Relaxed crystal structures

MgHg3Se4 (P-43m), relaxed in r2SCAN+rVV10:
{"group": "P-43m", "cell": {"a": 6.089}, "sites": [["Mg", "1a", 0, 0, 0], ["Hg", "3c", 0, 0.5, 0.5], ["Se", "4e", 0.2437, 0.2437, 0.2437]]}

Mg3Hg12WSe16 (I-43m), relaxed in r2SCAN+rVV10:
{"group": "I-43m", "cell": {"a": 12.225}, "sites": [["Mg", "6b", 0, 0.5, 0.5], ["Hg", "24g", 0.2485, 0.2485, 0.4991], ["W", "2a", 0, 0, 0], ["Se", "8c", 0.1136, 0.1136, 0.1136], ["Se", "24g", 0.1215, 0.1215, 0.6226]]}

Mg4Hg11MoSe16 (Fmm2), relaxed in r2SCAN+rVV10:
{"group": "Fmm2", "cell": {"a": 17.38, "b": 17.449, "c": 11.836}, "sites": [["Mg", "8c", 0, 0.2411, 0], ["Mg", "8d", 0.2433, 0, 0.0023], ["Hg", "4a", 0, 0, 0.0012], ["Hg", "8b", 0.25, 0.25, 0.0027], ["Hg", "16e", 0.1237, 0.1251, 0.7424], ["Hg", "16e", 0.1248, 0.123, 0.2621], ["Mo", "4a", 0, 0, 0.5092], ["Se", "8c", 0, 0.1243, 0.1307], ["Se", "8c", 0, 0.1309, 0.607], ["Se", "8d", 0.1253, 0, 0.8722], ["Se", "8d", 0.1268, 0, 0.3978], ["Se", "16e", 0.122, 0.2468, 0.8787], ["Se", "16e", 0.2463, 0.1216, 0.1243]]}

Mg3Hg12RuSe16 (Cm), relaxed in r2SCAN+rVV10:
{"group": "Cm", "cell": {"a": 11.888, "b": 17.494, "c": 10.387, "beta": 124.84}, "sites": [["Mg", "2a", 0, 0, 0], ["Mg", "4b", 0.2434, 0.2498, 0.5023], ["Hg", "2a", 0.2502, 0, 0.5229], ["Hg", "2a", 0.7486, 0, 0.5347], ["Hg", "4b", 0.0031, 0.2371, 0.0346], ["Hg", "4b", 0.1, 0.3725, 0.7476], ["Hg", "4b", 0.1157, 0.1329, 0.7353], ["Hg", "4b", 0.341, 0.3869, 0.2361], ["Hg", "4b", 0.3686, 0.1193, 0.2352], ["Ru", "2a", 0.461, 0, 0.9961], ["Se", "2a", 0.0108, 0, 0.7589], ["Se", "2a", 0.2431, 0, 0.2549], ["Se", "2a", 0.4958, 0, 0.7934], ["Se", "2a", 0.6887, 0, 0.2242], ["Se", "4b", 0.111, 0.1273, 0.48], ["Se", "4b", 0.1199, 0.3716, 0.5041], ["Se", "4b", 0.2606, 0.2485, 0.2668], ["Se", "4b", 0.3627, 0.3857, 0.9952], ["Se", "4b", 0.3816, 0.1273, 0.9901], ["Se", "4b", 0.485, 0.2528, 0.7584]]}

MgHg3Se4 (P-43m), relaxed in r2SCANh:
{"group": "P-43m", "cell": {"a": 6.107}, "sites": [["Mg", "1a", 0, 0, 0], ["Hg", "3c", 0, 0.5, 0.5], ["Se", "4e", 0.244, 0.244, 0.244]]}

Mg4Hg11MnSe16 (I-42m), relaxed in r2SCAN+rVV10:
{"group": "I-42m", "cell": {"a": 12.153, "c": 12.108}, "sites": [["Mg", "8i", 0.249, 0.249, 0.4991], ["Hg", "2a", 0, 0, 0], ["Hg", "4c", 0, 0.5, 0], ["Hg", "16j", 0.0014, 0.2484, 0.2519], ["Mn", "2b", 0, 0, 0.5], ["Se", "8i", 0.1228, 0.1228, 0.385], ["Se", "8i", 0.1285, 0.1285, 0.8777], ["Se", "16j", 0.128, 0.371, 0.1224]]}

Mg4Hg11CrSe16 (I-42m), relaxed in r2SCAN+rVV10:
{"group": "I-42m", "cell": {"a": 12.266, "c": 11.833}, "sites": [["Mg", "8i", 0.2435, 0.2435, 0.0007], ["Hg", "2a", 0, 0, 0], ["Hg", "4c", 0, 0.5, 0], ["Hg", "16j", 0.0018, 0.2468, 0.2617], ["Cr", "2b", 0, 0, 0.5], ["Se", "8i", 0.1253, 0.1253, 0.8712], ["Se", "8i", 0.1266, 0.1266, 0.3971], ["Se", "16j", 0.1243, 0.3678, 0.1235]]}

Mg3Hg12NiSe16 (Fmm2), relaxed in r2SCAN+rVV10:
{"group": "Fmm2", "cell": {"a": 17.087, "b": 17.288, "c": 12.026}, "sites": [["Mg", "4a", 0, 0, 0], ["Mg", "8b", 0.25, 0.25, 0.0039], ["Hg", "8c", 0, 0.2451, 0.002], ["Hg", "8d", 0.2481, 0, 0.5017], ["Hg", "16e", 0.1231, 0.1216, 0.2619], ["Hg", "16e", 0.1238, 0.1242, 0.7459], ["Ni", "4a", 0, 0, 0.5173], ["Se", "8c", 0, 0.1195, 0.126], ["Se", "8c", 0, 0.1205, 0.6122], ["Se", "8d", 0.1111, 0, 0.3949], ["Se", "8d", 0.1231, 0, 0.8768], ["Se", "16e", 0.1284, 0.2482, 0.8783], ["Se", "16e", 0.2465, 0.1274, 0.1253]]}

Mg4Hg11TiSe16 (I-42m), relaxed in r2SCAN+rVV10:
{"group": "I-42m", "cell": {"a": 12.176, "c": 12.134}, "sites": [["Mg", "8i", 0.2492, 0.2492, 0.4995], ["Hg", "2a", 0, 0, 0], ["Hg", "4c", 0, 0.5, 0], ["Hg", "16j", 0.0011, 0.2494, 0.25], ["Ti", "2b", 0, 0, 0.5], ["Se", "8i", 0.1227, 0.1227, 0.3842], ["Se", "8i", 0.1286, 0.1286, 0.8783], ["Se", "16j", 0.1285, 0.3715, 0.1221]]}
